Relaxed surfaces of LiZn2InTe4 (I-4)

Miller indices refer to the conventional cell with roughly a = 6.3 Å, c = 12.5 Å. A slab's termination, or an adsorbate's site, needn't be the most stable one. Unless it was free, the lattice is the bulk crystal's, which may come from another functional.

A (102) slab (5 In, 5 Li, 20 Te and 10 Zn atoms), relaxed in r2SCAN with the first 8 atoms held:
40
Lattice="6.2757 0 0 0 17.6812 0 0 0 23.3417" pbc="T T F"
Zn 3.138 2.193 11.65
Li 3.138 6.613 11.65
Te 1.472 8.764 11.642
In 3.138 11.033 11.65
Te 1.532 13.345 11.616
Zn 3.138 15.454 11.65
Te 1.665 17.657 11.59
Te 1.606 4.368 11.752
Te 1.601 0.131 6.871
Te 1.534 4.404 7.103
Te 1.427 8.728 7.09
Te 1.268 13.305 7.063
Li 2.777 11.031 7.494
Zn 2.74 2.227 7.81
Zn 2.695 6.662 7.807
In 2.7 15.487 7.808
Li 0.123 0.001 9.256
Zn 0.113 8.892 9.302
In 6.244 4.451 9.443
Te 4.784 11.021 9.353
Zn 0.042 13.175 9.393
Te 4.676 2.117 9.492
Te 4.696 6.764 9.455
Te 4.816 15.438 9.574
Te 4.882 6.58 13.747
Te 4.636 15.35 13.822
Te 4.654 2.265 13.853
Zn 0.063 4.288 13.932
Zn 6.272 8.86 13.86
Te 4.778 11.032 13.933
In 0.017 17.645 13.918
Li 0.149 13.264 14.081
In 2.717 6.614 15.432
Zn 2.735 11.124 15.514
Zn 2.666 15.352 15.544
Li 2.798 2.081 15.825
Te 1.414 8.94 16.134
Te 1.361 4.397 16.219
Te 1.407 17.481 16.296
Te 1.616 13.192 16.41

A (110) slab (3 In, 3 Li, 12 Te and 6 Zn atoms), relaxed in r2SCAN with the first 8 atoms held:
24
Lattice="7.6462 0 0 -2.4952 7.2276 0 0 0 25.5705" pbc="T T F"
Te 2.61 6.262 11.608
Li 0 0 11.702
Zn 2.575 3.614 11.702
Te 0.083 2.717 11.796
In 3.823 0 13.921
Te 3.859 2.815 13.879
Zn -1.248 3.614 13.921
Te -1.321 6.275 13.963
Te -0.066 2.707 7.099
Te 2.504 6.421 7.17
Li 2.406 3.763 7.53
Zn 7.195 0.266 7.808
Zn 1.359 7.19 9.324
In -1.234 3.637 9.396
Te -1.202 6.442 9.48
Te 3.782 2.635 9.592
Te 0.13 2.636 16.026
Zn -2.476 7.205 16.143
Li 2.708 3.535 16.287
Te 2.677 6.289 16.264
Zn 3.572 0.299 17.826
In 6.069 3.805 17.807
Te -1.27 6.496 18.466
Te 3.775 2.685 18.783

A (103) slab (6 In, 6 Li, 24 Te and 12 Zn atoms), relaxed in r2SCAN with the first 18 atoms held:
48
Lattice="11.7147 0 0 3.362 12.0928 0 0 0 24.7267" pbc="T T F"
Li 6.672 1.402 10.632
Li 8.353 7.448 10.632
Te 9.151 2.441 11.046
Te 10.832 8.488 11.046
In 10.848 0.241 11.498
In 12.529 6.287 11.498
Te 1.754 1.179 11.917
Te 3.435 7.226 11.917
Zn 4.991 5.126 12.363
Zn 6.672 11.173 12.363
Te 7.478 5.963 12.736
Te 9.159 12.009 12.736
Zn 9.167 3.965 13.229
Zn 10.848 10.012 13.229
Te 11.613 4.875 13.754
Te 13.294 10.922 13.754
Li 1.629 2.804 14.094
Li 3.31 8.851 14.094
Te 2.673 1.329 7.426
Te 4.186 7.217 7.401
Li 3.806 12.028 7.455
Te 8.52 5.889 8.227
Te 10.186 11.977 8.167
In 5.841 5.443 8.576
In 7.536 11.473 8.616
Te 12.552 4.744 9.137
Te 14.161 10.611 9.241
Zn 10.043 4.234 9.431
Zn 11.59 10.253 9.371
Zn 2.35 2.644 9.745
Zn 4.056 8.452 9.655
Te 4.893 3.469 10.285
Te 6.546 9.518 10.271
Te 4.119 3.862 14.488
Te 5.825 9.874 14.48
In 5.906 1.698 14.991
In 7.475 7.59 15.061
Zn 10.298 0.931 15.271
Zn 12.103 6.862 15.345
Te 10.137 8.611 15.368
Te 8.469 2.746 15.48
Zn 6.003 11.947 16.078
Zn 4.413 5.896 16.162
Te 0.75 1.519 16.408
Te 2.5 7.576 16.46
Te 4.819 0.572 17.295
Te 6.631 6.382 17.33
Li 9.414 10.342 17.269
